Relaxed surfaces of PdNbTa10 (Cmmm)

Miller indices refer to the conventional cell with roughly a = 14.3 Å, b = 14.3 Å, c = 10.6 Å. A slab's termination, or an adsorbate's site, needn't be the most stable one. Unless it was free, the lattice is the bulk crystal's, which may come from another functional.

A (001) slab with NbPd22 beyond the crystal's formula (Nb5Pd26Ta40), relaxed in r2SCAN:
71
Lattice="10.1266 0 0 0.0602 10.1264 0 0 0 25.462" pbc="T T F"
Pd 0 0 7.776
Pd 7.491 0.67 7.8
Pd 9.472 2.639 7.8
Pd 0.715 7.487 7.8
Pd 2.696 9.456 7.8
Pd 4.73 1.29 7.959
Pd 4.048 4.024 8.027
Pd 1.318 4.723 7.959
Pd 8.869 5.404 7.959
Pd 6.139 6.103 8.027
Pd 5.456 8.837 7.959
Ta 1.863 1.852 8.661
Ta 6.932 3.214 8.668
Ta 3.255 6.912 8.668
Ta 8.323 8.274 8.661
Nb 9.11 1.023 10.125
Nb 1.077 9.104 10.125
Ta 6.397 0.35 10.203
Ta 4.42 2.405 10.211
Ta 9.799 3.732 10.203
Ta 2.432 4.406 10.211
Ta 5.093 5.063 10.218
Ta 7.755 5.721 10.211
Ta 0.388 6.394 10.203
Ta 5.767 7.721 10.211
Ta 3.79 9.777 10.203
Ta 1.858 1.847 11.346
Ta 8.329 8.279 11.346
Ta 6.969 3.176 11.371
Ta 3.217 6.95 11.371
Nb 0 0 12.731
Pd 7.526 0.675 12.731
Ta 4.68 1.25 12.731
Pd 9.467 2.605 12.731
Ta 4.024 4 12.731
Ta 1.278 4.672 12.731
Ta 8.909 5.454 12.731
Ta 6.163 6.127 12.731
Pd 0.72 7.522 12.731
Ta 5.507 8.877 12.731
Pd 2.661 9.451 12.731
Ta 1.858 1.847 14.116
Ta 6.969 3.176 14.091
Ta 3.217 6.95 14.091
Ta 8.329 8.279 14.116
Ta 5.093 5.063 15.244
Ta 6.397 0.35 15.259
Nb 9.11 1.023 15.337
Ta 4.42 2.405 15.251
Ta 9.799 3.732 15.259
Ta 2.432 4.406 15.251
Ta 7.755 5.721 15.251
Ta 0.388 6.394 15.259
Ta 5.767 7.721 15.251
Nb 1.077 9.104 15.337
Ta 3.79 9.777 15.259
Ta 1.863 1.852 16.801
Ta 6.932 3.214 16.794
Ta 3.255 6.912 16.794
Ta 8.323 8.274 16.801
Pd 4.048 4.024 17.435
Pd 6.139 6.103 17.435
Pd 4.73 1.29 17.503
Pd 1.318 4.723 17.503
Pd 8.869 5.404 17.503
Pd 5.456 8.837 17.503
Pd 0 0 17.686
Pd 7.491 0.67 17.662
Pd 9.472 2.639 17.662
Pd 0.715 7.487 17.662
Pd 2.696 9.456 17.662

A (001) slab with NbPd12Ta6 beyond the crystal's formula (Nb6Pd17Ta56), relaxed in r2SCAN:
79
Lattice="10.1266 0 0 0.0602 10.1264 0 0 0 28.0782" pbc="T T F"
Pd 6.337 3.812 7.528
Pd 3.85 6.314 7.528
Pd 2.297 2.283 7.601
Pd 7.89 7.843 7.601
Nb 0 0 8.718
Pd 7.485 0.647 8.85
Ta 4.716 1.264 8.881
Pd 9.495 2.646 8.85
Ta 1.292 4.708 8.881
Ta 8.895 5.418 8.881
Pd 0.692 7.481 8.85
Ta 5.471 8.862 8.881
Pd 2.702 9.479 8.85
Ta 4.03 4.006 8.977
Ta 6.157 6.121 8.977
Ta 6.949 3.197 9.931
Ta 3.238 6.93 9.931
Ta 1.859 1.848 10.02
Ta 8.328 8.278 10.02
Ta 6.409 0.346 11.358
Nb 9.132 1 11.365
Ta 4.426 2.406 11.387
Ta 9.802 3.719 11.358
Ta 2.432 4.412 11.387
Ta 5.093 5.063 11.417
Ta 7.754 5.715 11.387
Ta 0.384 6.407 11.358
Ta 5.761 7.72 11.387
Nb 1.054 9.126 11.365
Ta 3.777 9.78 11.358
Ta 1.865 1.854 12.71
Ta 6.938 3.208 12.709
Ta 3.249 6.919 12.709
Ta 8.322 8.272 12.71
Pd 0 0 14.039
Ta 7.514 0.685 14.039
Ta 4.699 1.282 14.039
Ta 9.457 2.617 14.039
Ta 4.018 3.995 14.039
Ta 1.31 4.691 14.039
Ta 8.877 5.435 14.039
Ta 6.168 6.132 14.039
Ta 0.73 7.51 14.039
Ta 5.488 8.845 14.039
Ta 2.673 9.441 14.039
Ta 1.865 1.854 15.368
Ta 6.938 3.208 15.369
Ta 3.249 6.919 15.369
Ta 8.322 8.272 15.368
Ta 6.409 0.346 16.72
Nb 9.132 1 16.713
Ta 4.426 2.406 16.691
Ta 9.802 3.719 16.72
Ta 2.432 4.412 16.691
Ta 5.093 5.063 16.661
Ta 7.754 5.715 16.691
Ta 0.384 6.407 16.72
Ta 5.761 7.72 16.691
Nb 1.054 9.126 16.713
Ta 3.777 9.78 16.72
Ta 1.859 1.848 18.058
Ta 6.949 3.197 18.147
Ta 3.238 6.93 18.147
Ta 8.328 8.278 18.058
Ta 4.03 4.006 19.101
Ta 6.157 6.121 19.101
Pd 7.485 0.647 19.228
Ta 4.716 1.264 19.197
Pd 9.495 2.646 19.228
Ta 1.292 4.708 19.197
Ta 8.895 5.418 19.197
Pd 0.692 7.481 19.228
Ta 5.471 8.862 19.197
Pd 2.702 9.479 19.228
Nb 0 0 19.36
Pd 2.297 2.283 20.477
Pd 7.89 7.843 20.477
Pd 6.337 3.812 20.55
Pd 3.85 6.314 20.55

A (001) slab with Nb2Pd17Ta4 beyond the crystal's formula (Nb6Pd21Ta44), relaxed in r2SCAN:
71
Lattice="10.1266 0 0 0.0602 10.1264 0 0 0 25.462" pbc="T T F"
Pd 7.451 0.691 7.693
Pd 9.452 2.68 7.693
Pd 0.735 7.446 7.693
Pd 2.736 9.436 7.693
Nb 0 0 7.754
Pd 4.692 1.275 7.867
Pd 4.058 4.034 7.944
Pd 1.303 4.685 7.867
Pd 8.884 5.442 7.867
Pd 6.129 6.093 7.944
Pd 5.495 8.851 7.867
Ta 1.848 1.837 8.627
Ta 6.915 3.231 8.583
Ta 3.272 6.896 8.583
Ta 8.339 8.29 8.627
Ta 6.419 0.362 10.095
Ta 4.41 2.396 10.134
Ta 9.787 3.71 10.095
Ta 2.422 4.396 10.134
Ta 7.765 5.731 10.134
Ta 0.4 6.417 10.095
Ta 5.777 7.731 10.134
Ta 3.768 9.765 10.095
Nb 9.092 1.04 10.159
Ta 5.093 5.063 10.161
Nb 1.095 9.086 10.159
Ta 1.847 1.837 11.341
Ta 8.339 8.29 11.341
Ta 6.931 3.215 11.353
Ta 3.256 6.911 11.353
Pd 0 0 12.731
Ta 7.51 0.686 12.731
Ta 4.707 1.291 12.731
Ta 9.456 2.62 12.731
Ta 4.033 4.009 12.731
Ta 1.319 4.699 12.731
Ta 8.868 5.427 12.731
Ta 6.154 6.117 12.731
Ta 0.731 7.506 12.731
Ta 5.48 8.835 12.731
Ta 2.677 9.44 12.731
Ta 1.847 1.837 14.121
Ta 6.931 3.215 14.109
Ta 3.256 6.911 14.109
Ta 8.339 8.29 14.121
Nb 9.092 1.04 15.303
Ta 4.41 2.396 15.328
Ta 2.422 4.396 15.328
Ta 5.093 5.063 15.301
Ta 7.765 5.731 15.328
Ta 5.777 7.731 15.328
Nb 1.095 9.086 15.303
Ta 6.419 0.362 15.367
Ta 9.787 3.71 15.367
Ta 0.4 6.417 15.367
Ta 3.768 9.765 15.367
Ta 1.848 1.837 16.835
Ta 8.339 8.29 16.835
Ta 6.915 3.231 16.879
Ta 3.272 6.896 16.879
Pd 4.058 4.034 17.518
Pd 6.129 6.093 17.518
Pd 4.692 1.275 17.595
Pd 1.303 4.685 17.595
Pd 8.884 5.442 17.595
Pd 5.495 8.851 17.595
Nb 0 0 17.708
Pd 7.451 0.691 17.769
Pd 9.452 2.68 17.769
Pd 0.735 7.446 17.769
Pd 2.736 9.436 17.769

A (001) slab with Nb3Pd18Ta8 beyond the crystal's formula (Nb9Pd24Ta68), relaxed in r2SCAN:
101
Lattice="10.1266 0 0 0.0602 10.1264 0 0 0 30.8323" pbc="T T F"
Nb 9.161 0.971 7.845
Pd 4.413 2.427 7.791
Pd 2.453 4.399 7.791
Pd 7.734 5.728 7.791
Pd 5.773 7.699 7.791
Nb 1.026 9.155 7.845
Pd 6.371 0.345 7.904
Pd 9.804 3.757 7.904
Pd 5.093 5.063 7.887
Pd 0.383 6.369 7.904
Pd 3.816 9.781 7.904
Ta 1.796 1.785 8.644
Ta 8.391 8.341 8.644
Ta 6.98 3.166 8.664
Ta 3.207 6.961 8.664
Ta 7.54 0.664 10.207
Ta 4.72 1.325 10.153
Ta 9.478 2.59 10.207
Ta 1.353 4.712 10.153
Ta 8.834 5.414 10.153
Ta 0.709 7.536 10.207
Ta 5.466 8.802 10.153
Ta 2.647 9.463 10.207
Pd 0 0 10.301
Ta 4.045 4.021 10.253
Ta 6.142 6.106 10.253
Ta 1.906 1.894 11.399
Ta 6.894 3.252 11.38
Ta 3.292 6.875 11.38
Ta 8.281 8.232 11.399
Ta 6.397 0.353 12.819
Nb 9.091 1.042 12.818
Ta 4.43 2.414 12.793
Ta 9.796 3.732 12.819
Ta 2.441 4.416 12.793
Ta 5.093 5.063 12.816
Ta 7.746 5.711 12.793
Ta 0.391 6.395 12.819
Ta 5.757 7.712 12.793
Nb 1.096 9.085 12.818
Ta 3.79 9.774 12.819
Ta 1.895 1.884 14.095
Ta 6.955 3.191 14.115
Ta 3.232 6.935 14.115
Ta 8.292 8.243 14.095
Nb 0 0 15.416
Pd 7.52 0.672 15.416
Ta 4.71 1.255 15.416
Pd 9.47 2.611 15.416
Ta 4.005 3.981 15.416
Ta 1.283 4.702 15.416
Ta 8.903 5.424 15.416
Ta 6.182 6.145 15.416
Pd 0.717 7.516 15.416
Ta 5.477 8.871 15.416
Pd 2.667 9.454 15.416
Ta 1.895 1.884 16.738
Ta 6.955 3.191 16.717
Ta 3.232 6.935 16.717
Ta 8.292 8.243 16.738
Ta 6.397 0.353 18.013
Nb 9.091 1.042 18.014
Ta 4.43 2.414 18.039
Ta 9.796 3.732 18.013
Ta 2.441 4.416 18.039
Ta 5.093 5.063 18.016
Ta 7.746 5.711 18.039
Ta 0.391 6.395 18.013
Ta 5.757 7.712 18.039
Nb 1.096 9.085 18.014
Ta 3.79 9.774 18.013
Ta 1.906 1.894 19.434
Ta 8.281 8.232 19.434
Ta 6.894 3.252 19.452
Ta 3.292 6.875 19.452
Pd 0 0 20.531
Ta 7.54 0.664 20.626
Ta 9.478 2.59 20.626
Ta 4.045 4.021 20.58
Ta 6.142 6.106 20.58
Ta 0.709 7.536 20.626
Ta 2.647 9.463 20.626
Ta 4.72 1.325 20.679
Ta 1.353 4.712 20.679
Ta 8.834 5.414 20.679
Ta 5.466 8.802 20.679
Ta 1.796 1.785 22.188
Ta 6.98 3.166 22.168
Ta 3.207 6.961 22.168
Ta 8.391 8.341 22.188
Pd 6.371 0.345 22.928
Pd 9.804 3.757 22.928
Pd 5.093 5.063 22.946
Pd 0.383 6.369 22.928
Pd 3.816 9.781 22.928
Nb 9.161 0.971 22.987
Pd 4.413 2.427 23.041
Pd 2.453 4.399 23.041
Pd 7.734 5.728 23.041
Pd 5.773 7.699 23.041
Nb 1.026 9.155 22.987

A (001) slab with Nb14Pd5Ta4 beyond the crystal's formula (Nb18Pd9Ta44), relaxed in r2SCAN:
71
Lattice="10.1266 0 0 0.0602 10.1264 0 0 0 25.462" pbc="T T F"
Nb 0 0 7.523
Nb 4.719 1.2 7.613
Nb 1.228 4.712 7.613
Nb 8.958 5.415 7.613
Nb 5.468 8.926 7.613
Pd 7.512 0.675 7.652
Pd 9.467 2.619 7.652
Nb 4.015 3.991 7.714
Nb 6.172 6.135 7.714
Pd 0.72 7.508 7.652
Pd 2.675 9.451 7.652
Ta 1.916 1.905 8.644
Ta 6.889 3.257 8.595
Ta 3.298 6.869 8.595
Ta 8.271 8.222 8.644
Ta 6.411 0.332 10.091
Nb 9.14 0.992 10.1
Ta 4.426 2.412 10.096
Ta 9.817 3.718 10.091
Ta 2.438 4.412 10.096
Ta 5.093 5.063 10.145
Ta 7.749 5.715 10.096
Ta 0.37 6.409 10.091
Ta 5.761 7.715 10.096
Nb 1.046 9.134 10.1
Ta 3.776 9.795 10.091
Ta 1.862 1.851 11.379
Ta 6.933 3.212 11.39
Ta 3.253 6.914 11.39
Ta 8.325 8.276 11.379
Pd 0 0 12.731
Ta 7.515 0.69 12.731
Ta 4.691 1.275 12.731
Ta 9.452 2.616 12.731
Ta 4.018 3.994 12.731
Ta 1.303 4.683 12.731
Ta 8.884 5.443 12.731
Ta 6.169 6.132 12.731
Ta 0.735 7.511 12.731
Ta 5.496 8.851 12.731
Ta 2.672 9.436 12.731
Ta 1.862 1.851 14.083
Ta 6.933 3.212 14.072
Ta 3.253 6.914 14.072
Ta 8.325 8.276 14.083
Ta 5.093 5.063 15.317
Ta 6.411 0.332 15.371
Nb 9.14 0.992 15.362
Ta 4.426 2.412 15.366
Ta 9.817 3.718 15.371
Ta 2.438 4.412 15.366
Ta 7.749 5.715 15.366
Ta 0.37 6.409 15.371
Ta 5.761 7.715 15.366
Nb 1.046 9.134 15.362
Ta 3.776 9.795 15.371
Ta 1.916 1.905 16.818
Ta 8.271 8.222 16.818
Ta 6.889 3.257 16.867
Ta 3.298 6.869 16.867
Nb 4.015 3.991 17.748
Nb 6.172 6.135 17.748
Pd 7.512 0.675 17.81
Nb 4.719 1.2 17.849
Pd 9.467 2.619 17.81
Nb 1.228 4.712 17.849
Nb 8.958 5.415 17.849
Pd 0.72 7.508 17.81
Nb 5.468 8.926 17.849
Pd 2.675 9.451 17.81
Nb 0 0 17.939

A (001) slab with Pd7Ta16 beyond the crystal's formula (Nb4Pd11Ta56), relaxed in r2SCAN:
71
Lattice="10.1266 0 0 0.0602 10.1264 0 0 0 25.462" pbc="T T F"
Pd 7.503 0.675 7.637
Pd 9.467 2.627 7.637
Pd 0.719 7.499 7.637
Pd 2.684 9.452 7.637
Pd 0 0 7.744
Ta 4.738 1.262 7.667
Ta 4.01 3.986 7.735
Ta 1.29 4.731 7.667
Ta 8.897 5.396 7.667
Ta 6.177 6.14 7.735
Ta 5.448 8.865 7.667
Ta 1.93 1.918 8.608
Ta 6.86 3.286 8.591
Ta 3.327 6.84 8.591
Ta 8.257 8.208 8.608
Ta 6.411 0.339 10.087
Nb 9.102 1.031 10.109
Ta 4.417 2.411 10.118
Ta 9.81 3.718 10.087
Ta 2.438 4.402 10.118
Ta 7.749 5.724 10.118
Ta 0.377 6.409 10.087
Ta 5.77 7.715 10.118
Nb 1.085 9.095 10.109
Ta 3.776 9.788 10.087
Ta 5.093 5.063 10.15
Ta 1.845 1.834 11.363
Ta 6.945 3.201 11.388
Ta 3.242 6.925 11.388
Ta 8.342 8.293 11.363
Pd 0 0 12.731
Ta 7.513 0.683 12.731
Ta 4.698 1.274 12.731
Ta 9.459 2.618 12.731
Ta 4.017 3.993 12.731
Ta 1.302 4.691 12.731
Ta 8.885 5.436 12.731
Ta 6.17 6.134 12.731
Ta 0.728 7.508 12.731
Ta 5.489 8.853 12.731
Ta 2.674 9.443 12.731
Ta 1.845 1.834 14.099
Ta 6.945 3.201 14.074
Ta 3.242 6.925 14.074
Ta 8.342 8.293 14.099
Ta 4.417 2.411 15.344
Ta 2.438 4.402 15.344
Ta 5.093 5.063 15.312
Ta 7.749 5.724 15.344
Ta 5.77 7.715 15.344
Ta 6.411 0.339 15.375
Nb 9.102 1.031 15.353
Ta 9.81 3.718 15.375
Ta 0.377 6.409 15.375
Nb 1.085 9.095 15.353
Ta 3.776 9.788 15.375
Ta 1.93 1.918 16.854
Ta 6.86 3.286 16.871
Ta 3.327 6.84 16.871
Ta 8.257 8.208 16.854
Pd 0 0 17.718
Ta 4.01 3.986 17.727
Ta 6.177 6.14 17.727
Pd 7.503 0.675 17.825
Ta 4.738 1.262 17.795
Pd 9.467 2.627 17.825
Ta 1.29 4.731 17.795
Ta 8.897 5.396 17.795
Pd 0.719 7.499 17.825
Ta 5.448 8.865 17.795
Pd 2.684 9.452 17.825
